Relaxed structures from a DFT study of an adatom of O on free-standing monolayer MoS2 (2H) under 4% biaxial tension

They can include metastable forms and reference structures, such as a clean host or a free molecule. Learned potentials proposed many of the starting structures, and made any amorphous part.

A slab (Mo36OS72, charge -1, net moment 1 μB), relaxed in r2SCAN+rVV10:
109
Lattice="19.7951 0 0 -9.8976 17.1431 0 0 0 19" pbc="T T F"
S 0.007 1.931 7.298
S 3.302 1.907 7.314
S 6.6 1.903 7.315
S 9.898 1.904 7.315
S 13.194 1.906 7.314
S 16.491 1.929 7.298
S -1.65 4.768 7.316
S 1.652 4.768 7.314
S 4.95 4.763 7.314
S 8.248 4.762 7.315
S 11.547 4.761 7.315
S 14.846 4.769 7.314
S -3.298 7.62 7.317
S 0.001 7.621 7.317
S 3.298 7.62 7.316
S 6.598 7.617 7.315
S 9.899 7.618 7.314
S 13.198 7.619 7.316
S -4.946 10.475 7.317
S -1.649 10.476 7.318
S 1.648 10.474 7.317
S 4.944 10.471 7.314
S 8.247 10.473 7.314
S 11.553 10.47 7.314
S -6.593 13.33 7.316
S -3.297 13.331 7.317
S 0 13.332 7.317
S 3.294 13.331 7.316
S 6.58 13.315 7.299
S 9.918 13.316 7.3
S -8.222 16.181 7.299
S -4.94 16.189 7.314
S -1.649 16.189 7.316
S 1.643 16.187 7.314
S 4.926 16.183 7.298
S 8.248 16.191 7.335
Mo 0.043 0.025 8.803
Mo 6.601 0 8.831
Mo 9.897 -0.001 8.831
Mo 16.454 0.024 8.804
Mo -1.649 2.858 8.826
Mo 1.65 2.865 8.826
Mo 4.951 2.858 8.829
Mo 8.249 2.857 8.83
Mo 11.546 2.857 8.829
Mo 14.847 2.864 8.826
Mo -3.3 5.717 8.832
Mo 0.002 5.716 8.832
Mo 3.3 5.715 8.831
Mo 6.599 5.714 8.83
Mo 9.898 5.713 8.83
Mo 13.197 5.714 8.831
Mo -4.947 8.571 8.833
Mo -1.649 8.571 8.833
Mo 1.65 8.571 8.833
Mo 4.948 8.569 8.831
Mo 8.248 8.569 8.829
Mo 11.548 8.569 8.831
Mo -6.596 11.426 8.832
Mo -3.298 11.428 8.833
Mo 0 11.428 8.833
Mo 3.298 11.425 8.832
Mo 6.591 11.424 8.826
Mo 9.904 11.425 8.826
Mo 8.248 14.238 8.805
Mo -8.245 14.284 8.826
Mo -4.945 14.284 8.832
Mo -1.649 14.284 8.833
Mo 1.647 14.285 8.832
Mo 4.948 14.285 8.827
Mo -6.592 17.139 8.826
Mo 3.293 17.138 8.826
S 8.25 16.193 10.226
S 0.006 1.905 10.34
S 3.3 1.906 10.341
S 6.599 1.904 10.345
S 9.899 1.905 10.346
S 13.196 1.905 10.341
S 16.492 1.904 10.341
S -1.65 4.761 10.345
S 1.651 4.763 10.347
S 4.951 4.762 10.345
S 8.248 4.762 10.345
S 11.547 4.76 10.346
S 14.846 4.764 10.347
S -3.299 7.618 10.349
S 0.001 7.619 10.348
S 3.299 7.619 10.347
S 6.599 7.617 10.345
S 9.898 7.618 10.345
S 13.196 7.618 10.347
S -4.947 10.476 10.348
S -1.649 10.476 10.348
S 1.65 10.475 10.348
S 4.948 10.473 10.347
S 8.247 10.475 10.341
S 11.549 10.473 10.346
S -6.599 13.333 10.345
S -3.298 13.332 10.348
S 0.001 13.333 10.349
S 3.3 13.334 10.345
S 6.601 13.328 10.34
S 9.897 13.329 10.34
S -8.245 16.193 10.339
S -4.945 16.19 10.346
S -1.65 16.191 10.347
S 1.647 16.189 10.347
S 4.948 16.194 10.341
O 8.25 16.197 11.702

A slab (Mo36OS72, charge -2, net moment 2 μB), relaxed in r2SCAN+rVV10:
109
Lattice="19.7951 0 0 -9.8976 17.1431 0 0 0 19" pbc="T T F"
S 3.333 1.923 7.792
S 6.626 1.915 7.767
S 9.917 1.913 7.774
S 13.215 1.908 7.81
S -1.644 4.733 7.841
S 1.659 4.791 7.786
S 4.972 4.78 7.767
S 8.273 4.776 7.772
S 11.569 4.771 7.794
S 14.863 4.753 7.823
S -3.302 7.608 7.809
S -0.012 7.614 7.79
S 3.297 7.627 7.767
S 6.616 7.631 7.774
S 9.917 7.633 7.794
S 13.204 7.623 7.808
S -4.959 10.478 7.809
S -1.665 10.466 7.788
S 1.629 10.466 7.773
S 4.929 10.463 7.771
S 8.261 10.49 7.81
S 11.548 10.494 7.823
S -3.309 13.324 7.79
S -0.018 13.32 7.773
S 3.273 13.318 7.788
S 6.558 13.312 7.818
S -6.62 13.352 7.841
S -4.918 16.183 7.786
S -1.643 16.184 7.767
S 1.629 16.179 7.771
S 4.911 16.165 7.818
S 0.041 1.908 7.876
S 16.515 1.878 7.873
S 9.885 13.363 7.873
S -8.224 16.224 7.876
S 8.307 16.224 8.136
Mo 3.383 0.02 9.322
Mo 6.629 0.006 9.285
Mo 1.709 2.919 9.322
Mo 4.988 2.879 9.285
Mo 8.268 2.868 9.283
Mo 11.554 2.862 9.304
Mo 14.852 2.858 9.347
Mo -3.292 5.715 9.337
Mo 0.011 5.729 9.318
Mo 3.32 5.737 9.285
Mo 6.618 5.726 9.283
Mo 9.912 5.722 9.3
Mo 13.206 5.717 9.322
Mo -4.946 8.573 9.322
Mo -1.652 8.571 9.31
Mo 1.644 8.57 9.291
Mo 4.945 8.566 9.283
Mo 8.257 8.574 9.303
Mo 11.555 8.577 9.322
Mo -6.593 11.434 9.337
Mo -3.3 11.425 9.31
Mo -0.014 11.42 9.293
Mo 3.274 11.408 9.291
Mo 6.559 11.389 9.308
Mo 9.901 11.432 9.347
Mo -4.93 14.287 9.318
Mo -1.653 14.281 9.291
Mo 1.619 14.273 9.291
Mo 4.896 14.255 9.325
Mo -0.006 17.141 9.283
Mo 3.246 17.128 9.309
Mo -1.616 2.861 9.392
Mo 8.158 14.163 9.41
Mo -8.227 14.312 9.392
Mo 6.448 17.126 9.41
Mo 0.192 0.11 9.499
S 3.371 1.946 10.82
S 6.631 1.918 10.797
S 9.9 1.906 10.802
S 13.176 1.899 10.829
S 1.695 4.82 10.823
S 4.977 4.782 10.797
S 8.26 4.768 10.801
S 11.548 4.764 10.822
S 14.846 4.769 10.849
S -3.294 7.627 10.837
S 0.006 7.632 10.822
S 3.305 7.626 10.802
S 6.601 7.619 10.802
S 9.9 7.618 10.822
S 13.201 7.621 10.836
S 4.912 10.44 10.811
S -4.938 10.476 10.837
S -1.65 10.475 10.82
S 1.632 10.465 10.807
S 8.233 10.46 10.829
S 11.554 10.471 10.849
S -3.284 13.331 10.822
S -0.018 13.323 10.807
S 3.243 13.301 10.817
S -4.875 16.2 10.823
S -1.64 16.191 10.802
S 1.601 16.176 10.811
S 16.491 1.904 10.889
S 0.123 2.061 10.899
S -1.633 4.793 10.86
S 6.49 13.216 10.87
S -6.563 13.331 10.86
S 9.896 13.328 10.889
S -8.051 16.218 10.899
S 4.794 16.155 10.87
S 7.728 15.89 11.111
O 9.09 16.675 11.233

A slab (Mo36OS72, charge -2), relaxed in r2SCAN+rVV10:
109
Lattice="19.7951 0 0 -9.8976 17.1431 0 0 0 19" pbc="T T F"
S 3.329 1.921 7.783
S 6.624 1.913 7.759
S 9.916 1.913 7.766
S 13.215 1.908 7.803
S -1.647 4.729 7.834
S 1.658 4.787 7.778
S 4.97 4.779 7.759
S 8.271 4.775 7.765
S 11.568 4.769 7.787
S 14.862 4.752 7.816
S -3.303 7.606 7.803
S -0.013 7.612 7.783
S 3.296 7.626 7.759
S 6.615 7.631 7.766
S 9.915 7.633 7.787
S 13.202 7.621 7.802
S -4.961 10.478 7.803
S -1.667 10.466 7.782
S 1.631 10.466 7.767
S 4.931 10.465 7.764
S 8.26 10.49 7.803
S 11.547 10.493 7.816
S -3.311 13.325 7.783
S -0.017 13.321 7.767
S 3.277 13.32 7.782
S 6.564 13.315 7.812
S -6.625 13.351 7.834
S -4.923 16.184 7.778
S -1.644 16.183 7.76
S 1.632 16.18 7.764
S 4.917 16.169 7.812
S 0.037 1.901 7.869
S 16.514 1.876 7.865
S 9.883 13.362 7.865
S -8.232 16.223 7.869
S 8.298 16.219 8.117
Mo 3.376 0.019 9.313
Mo 6.627 0.005 9.277
Mo 9.892 -0.002 9.276
Mo 1.705 2.913 9.313
Mo 4.986 2.878 9.277
Mo 8.267 2.866 9.275
Mo 11.553 2.861 9.296
Mo 14.851 2.857 9.341
Mo -3.293 5.713 9.33
Mo 0.01 5.723 9.311
Mo 3.319 5.735 9.276
Mo 6.616 5.725 9.275
Mo 9.911 5.721 9.292
Mo 13.205 5.715 9.315
Mo -4.946 8.572 9.315
Mo -1.653 8.569 9.303
Mo 1.644 8.569 9.283
Mo 4.945 8.566 9.276
Mo 8.255 8.574 9.296
Mo 11.553 8.577 9.315
Mo -6.596 11.434 9.33
Mo -3.302 11.425 9.303
Mo -0.014 11.42 9.286
Mo 3.276 11.409 9.284
Mo 6.56 11.391 9.302
Mo 9.9 11.432 9.341
Mo -4.935 14.289 9.311
Mo -1.654 14.281 9.283
Mo 1.621 14.275 9.284
Mo 4.903 14.259 9.319
Mo 3.249 17.128 9.302
Mo -1.62 2.855 9.385
Mo 8.163 14.168 9.406
Mo -8.235 14.311 9.385
Mo 6.455 17.127 9.406
Mo 0.17 0.098 9.487
S 3.368 1.944 10.811
S 6.629 1.916 10.788
S 9.898 1.906 10.794
S 13.175 1.898 10.822
S 1.694 4.814 10.814
S 4.975 4.781 10.788
S 8.258 4.767 10.793
S 11.547 4.762 10.814
S 14.845 4.769 10.842
S -3.294 7.625 10.83
S 0.006 7.629 10.813
S 3.304 7.625 10.793
S 6.6 7.618 10.794
S 9.898 7.618 10.814
S 13.199 7.62 10.828
S 4.913 10.441 10.804
S -4.94 10.476 10.83
S -1.651 10.474 10.812
S 1.633 10.465 10.799
S 8.232 10.459 10.821
S 11.553 10.47 10.842
S -3.287 13.332 10.813
S -0.017 13.324 10.799
S 3.246 13.302 10.809
S -4.881 16.202 10.814
S -1.642 16.191 10.793
S 1.602 16.177 10.804
S 16.488 1.903 10.885
S 0.12 2.051 10.886
S -1.635 4.788 10.853
S 6.495 13.218 10.864
S -6.568 13.332 10.853
S 9.894 13.327 10.885
S -8.061 16.22 10.886
S 4.798 16.158 10.864
S 7.723 15.887 11.113
O 9.084 16.673 11.241

A slab (Mo36OS72, charge -2), relaxed in r2SCAN+rVV10:
109
Lattice="19.7951 0 0 -9.8976 17.1431 0 0 0 19" pbc="T T F"
S 0.005 1.929 7.299
S 3.302 1.906 7.312
S 6.6 1.905 7.312
S 9.897 1.905 7.313
S 13.195 1.906 7.313
S 16.492 1.929 7.3
S -1.649 4.767 7.315
S 1.652 4.769 7.312
S 4.95 4.763 7.312
S 8.249 4.762 7.312
S 11.547 4.763 7.313
S 14.845 4.769 7.313
S -3.298 7.621 7.315
S 0 7.621 7.315
S 3.299 7.62 7.314
S 6.598 7.618 7.313
S 9.899 7.618 7.313
S 13.198 7.619 7.315
S -4.946 10.475 7.315
S -1.649 10.476 7.316
S 1.648 10.475 7.315
S 4.944 10.471 7.312
S 8.248 10.474 7.313
S 11.553 10.471 7.312
S -6.593 13.33 7.315
S -3.297 13.332 7.315
S -0.001 13.332 7.315
S 3.295 13.331 7.315
S 6.58 13.317 7.299
S 9.917 13.317 7.299
S -8.224 16.182 7.298
S -4.941 16.188 7.312
S -1.649 16.189 7.314
S 1.643 16.188 7.313
S 4.926 16.182 7.3
S 8.248 16.191 7.338
Mo 0.043 0.024 8.803
Mo 6.6 0 8.826
Mo 9.896 0 8.827
Mo 16.454 0.024 8.804
Mo -1.649 2.86 8.824
Mo 1.65 2.864 8.822
Mo 4.951 2.858 8.824
Mo 8.249 2.857 8.825
Mo 11.546 2.858 8.825
Mo 14.847 2.864 8.823
Mo -3.299 5.717 8.828
Mo 0.002 5.717 8.828
Mo 3.3 5.715 8.826
Mo 6.599 5.714 8.825
Mo 9.898 5.714 8.825
Mo 13.197 5.715 8.827
Mo -4.947 8.572 8.829
Mo -1.649 8.572 8.829
Mo 1.65 8.572 8.828
Mo 4.949 8.57 8.826
Mo 8.249 8.57 8.825
Mo 11.549 8.57 8.827
Mo -6.596 11.426 8.828
Mo -3.298 11.428 8.829
Mo 0 11.428 8.829
Mo 3.298 11.426 8.828
Mo 6.592 11.425 8.823
Mo 9.905 11.425 8.823
Mo 8.248 14.236 8.803
Mo -8.245 14.284 8.823
Mo -4.945 14.285 8.827
Mo -1.649 14.285 8.828
Mo 1.647 14.285 8.828
Mo 4.947 14.284 8.824
Mo -6.591 17.139 8.822
Mo 3.293 17.139 8.823
S 8.249 16.19 10.223
S 0.005 1.906 10.335
S 3.301 1.905 10.334
S 6.599 1.906 10.338
S 9.898 1.906 10.338
S 13.196 1.905 10.335
S 16.492 1.906 10.336
S -1.649 4.762 10.339
S 1.652 4.764 10.34
S 4.95 4.761 10.338
S 8.248 4.762 10.338
S 11.547 4.762 10.339
S 14.846 4.765 10.34
S -3.298 7.62 10.342
S 0.001 7.62 10.342
S 3.3 7.619 10.34
S 6.6 7.618 10.338
S 9.898 7.618 10.339
S 13.197 7.619 10.341
S -4.947 10.476 10.342
S -1.649 10.476 10.342
S 1.649 10.476 10.342
S 4.947 10.473 10.34
S 8.248 10.475 10.335
S 11.55 10.474 10.34
S -6.598 13.333 10.338
S -3.298 13.333 10.341
S 0 13.333 10.342
S 3.3 13.333 10.339
S 6.6 13.329 10.335
S 9.898 13.329 10.335
S -8.244 16.193 10.335
S -4.945 16.19 10.339
S -1.649 16.191 10.34
S 1.647 16.19 10.34
S 4.946 16.193 10.335
O 8.249 16.189 11.702

A slab (Mo36OS72), relaxed in rev-vdW-DF2:
109
Lattice="19.7809 0 0 -9.8905 17.1308 0 0 0 19" pbc="T T F"
S 0.006 1.93 7.278
S 3.3 1.905 7.295
S 6.595 1.904 7.296
S 9.889 1.904 7.296
S 13.184 1.905 7.295
S 16.478 1.93 7.279
S -1.648 4.765 7.298
S 1.65 4.767 7.295
S 4.946 4.76 7.296
S 8.242 4.759 7.297
S 11.538 4.76 7.296
S 14.834 4.767 7.295
S -3.297 7.616 7.3
S 0 7.616 7.3
S 3.296 7.615 7.298
S 6.593 7.613 7.296
S 9.891 7.613 7.297
S 13.189 7.615 7.299
S -4.943 10.468 7.3
S -1.649 10.469 7.301
S 1.646 10.468 7.299
S 4.94 10.463 7.295
S 8.242 10.465 7.295
S 11.545 10.463 7.295
S -6.588 13.321 7.298
S -3.295 13.322 7.299
S -0.002 13.322 7.299
S 3.291 13.321 7.297
S 6.574 13.306 7.279
S 9.91 13.306 7.279
S -8.216 16.171 7.278
S -4.937 16.177 7.295
S -1.648 16.178 7.298
S 1.641 16.177 7.295
S 4.92 16.171 7.279
S 8.242 16.179 7.316
Mo 0.044 0.025 8.796
Mo 6.595 0 8.826
Mo 9.889 0 8.825
Mo 16.441 0.025 8.796
Mo -1.648 2.857 8.821
Mo 1.649 2.863 8.82
Mo 4.947 2.856 8.824
Mo 8.242 2.855 8.825
Mo 11.537 2.856 8.824
Mo 14.835 2.863 8.82
Mo -3.298 5.713 8.827
Mo 0.002 5.713 8.827
Mo 3.298 5.712 8.826
Mo 6.594 5.71 8.825
Mo 9.89 5.71 8.825
Mo 13.186 5.712 8.826
Mo -4.945 8.566 8.829
Mo -1.648 8.566 8.829
Mo 1.648 8.566 8.828
Mo 4.945 8.564 8.826
Mo 8.242 8.563 8.824
Mo 11.539 8.564 8.826
Mo -6.592 11.418 8.827
Mo -3.297 11.421 8.829
Mo 0 11.421 8.829
Mo 3.295 11.418 8.827
Mo 6.587 11.416 8.82
Mo 9.897 11.416 8.82
Mo 8.242 14.226 8.797
Mo -8.24 14.275 8.82
Mo -4.942 14.276 8.827
Mo -1.648 14.275 8.828
Mo 1.645 14.276 8.826
Mo 4.944 14.275 8.82
Mo -6.586 17.127 8.82
Mo 3.29 17.127 8.82
S 8.243 16.18 10.235
S 0.006 1.904 10.347
S 3.298 1.904 10.348
S 13.186 1.904 10.348
S 16.479 1.904 10.347
S 8.242 10.468 10.349
S 6.596 13.319 10.347
S 9.888 13.319 10.347
S -8.239 16.184 10.347
S 4.942 16.184 10.346
S 6.594 1.904 10.354
S 9.89 1.904 10.354
S -1.648 4.757 10.353
S 1.65 4.761 10.355
S 4.946 4.758 10.354
S 8.242 4.759 10.353
S 11.538 4.758 10.354
S 14.834 4.761 10.355
S -3.297 7.614 10.358
S 0 7.614 10.358
S 3.297 7.614 10.356
S 6.594 7.613 10.354
S 9.89 7.613 10.354
S 13.187 7.613 10.356
S -4.945 10.469 10.358
S -1.648 10.469 10.358
S 1.648 10.469 10.357
S 4.944 10.467 10.355
S 11.54 10.467 10.355
S -6.595 13.325 10.353
S -3.296 13.324 10.358
S 0 13.324 10.357
S 3.298 13.325 10.352
S -4.942 16.179 10.354
S -1.648 16.18 10.355
S 1.646 16.179 10.354
O 8.245 16.181 11.722
